Relaxed surfaces of InSiO3 (P-31m)

Miller indices refer to the conventional cell with roughly a = 4.7 Å, c = 7.1 Å. A slab's termination, or an adsorbate's site, needn't be the most stable one. Unless it was free, the lattice is the bulk crystal's, which may come from another functional.

A (0001) slab (4 In, 12 O and 4 Si atoms), relaxed in r2SCAN:
20
Lattice="4.7497 0 0 -2.3748 4.1133 0 0 0 25.2731" pbc="T T F"
In 0 0 7.154
O 2.947 0 8.248
O 0.901 1.561 8.248
O -1.474 2.552 8.248
Si 2.375 1.371 9.225
Si 0 2.742 9.225
O 1.804 0 10.209
O -0.902 1.563 10.209
O 1.473 2.551 10.209
In 0 0 11.275
In 0 0 13.998
O 2.945 0 15.064
O 0.902 1.563 15.064
O -1.473 2.551 15.064
Si 2.375 1.371 16.049
Si 0 2.742 16.049
O 1.803 0 17.025
O -0.901 1.561 17.025
O 1.474 2.552 17.025
In 0 0 18.119

A (10-11) slab (6 In, 18 O and 6 Si atoms), relaxed in r2SCAN:
30
Lattice="4.7497 0 0 2.3748 7.9702 0 0 0 23.8972" pbc="T T F"
O 2.011 0.768 7.128
O 3.377 6.409 7.583
In 5.125 1.647 7.944
Si 4.702 7.37 8.031
O 5.674 5.912 8.295
O 3.902 0.08 8.553
In 4.773 4.183 9.04
Si 2.416 6.564 8.971
O 3.849 7.639 9.502
O 2.967 5.012 9.674
O 6.551 6.661 10.683
O 5.648 4.203 10.998
Si 2.376 5.141 11.36
In 4.815 7.58 11.355
O 3.272 3.696 11.86
O 3.852 5.876 12.037
In 2.309 1.992 12.543
Si 4.748 4.431 12.538
O 6.226 5.369 12.899
O 5.324 2.911 13.214
O 4.158 4.56 14.223
O 3.275 1.933 14.395
Si 4.709 3.008 14.926
In 2.352 5.389 14.857
O 0.848 1.521 15.345
O 1.451 3.66 15.603
Si 2.422 2.202 15.866
In 6.749 7.925 15.953
O 3.748 3.163 16.314
O 2.739 0.833 16.77
